Relaxed surfaces of Fe5Ni4 (I4/mmm)

Miller indices refer to the conventional cell with roughly a = 2.5 Å, c = 32.2 Å. A slab's termination, or an adsorbate's site, needn't be the most stable one. Unless it was free, the lattice is the bulk crystal's, which may come from another functional.

A (103) slab (50 Fe and 40 Ni atoms, net moment 173.5 μB), relaxed in r2SCAN:
90
Lattice="2.5079 0 0 0 33.0525 0 0 0 26.3731" pbc="T T F"
Ni 1.254 4.313 7.163
Ni 0 20.853 7.167
Fe 0 31.905 7.197
Fe 0 2.333 7.9
Fe 1.254 18.882 7.91
Ni 1.254 29.89 7.927
Ni 0 13.361 7.963
Fe 1.254 7.837 8.067
Fe 0 24.358 8.073
Ni 1.254 0.343 8.651
Fe 0 5.726 8.694
Fe 1.254 11.389 8.746
Ni 0 16.863 8.686
Fe 1.254 22.251 8.714
Fe 0 27.894 8.658
Fe 1.254 14.861 9.407
Ni 1.254 3.747 9.535
Ni 0 9.398 9.489
Ni 0 20.26 9.534
Ni 1.254 25.931 9.485
Fe 0 31.338 9.502
Fe 0 1.729 10.342
Ni 0 12.865 10.339
Fe 1.254 18.225 10.336
Ni 1.254 29.291 10.315
Fe 1.254 7.361 10.382
Fe 0 23.899 10.394
Ni 0 16.187 11.108
Ni 1.254 32.769 11.127
Fe 0 5.185 11.163
Fe 1.254 10.824 11.169
Fe 1.254 21.714 11.165
Fe 0 27.312 11.175
Ni 0 19.678 11.946
Fe 0 30.758 11.922
Ni 1.254 3.164 11.959
Ni 0 8.813 11.97
Fe 1.254 14.24 11.983
Ni 1.254 25.338 11.992
Fe 1.254 17.662 12.739
Fe 0 1.149 12.772
Fe 1.254 6.794 12.796
Ni 0 12.26 12.799
Fe 0 23.319 12.811
Ni 1.254 28.769 12.783
Fe 0 4.595 13.577
Fe 1.254 10.24 13.601
Ni 0 15.672 13.59
Fe 1.254 21.122 13.562
Fe 0 26.779 13.635
Ni 1.254 32.181 13.574
Ni 1.254 2.576 14.403
Ni 0 8.225 14.414
Ni 0 19.103 14.381
Ni 1.254 24.763 14.427
Fe 0 30.201 14.39
Fe 1.254 13.683 14.451
Fe 0 0.565 15.204
Fe 1.254 6.203 15.21
Ni 0 11.673 15.246
Fe 1.254 17.129 15.198
Fe 0 22.727 15.208
Ni 1.254 28.254 15.265
Fe 0 4.028 15.991
Fe 1.254 9.66 16.031
Fe 1.254 20.542 15.979
Fe 0 26.216 16.037
Ni 1.254 31.576 16.034
Ni 0 15.151 16.058
Ni 0 7.642 16.838
Ni 1.254 24.181 16.839
Ni 1.254 1.991 16.884
Fe 1.254 13.103 16.871
Ni 0 18.51 16.888
Fe 0 29.58 16.967
Fe 0 -0.001 17.627
Fe 1.254 5.663 17.68
Ni 0 11.046 17.722
Fe 1.254 16.547 17.715
Fe 0 22.19 17.659
Ni 1.254 27.578 17.687
Fe 0 3.552 18.307
Fe 1.254 20.084 18.3
Ni 0 14.551 18.446
Ni 1.254 31.08 18.41
Fe 1.254 9.055 18.473
Fe 0 25.559 18.463
Ni 0 7.075 19.21
Fe 1.254 12.536 19.176
Ni 1.254 23.588 19.206
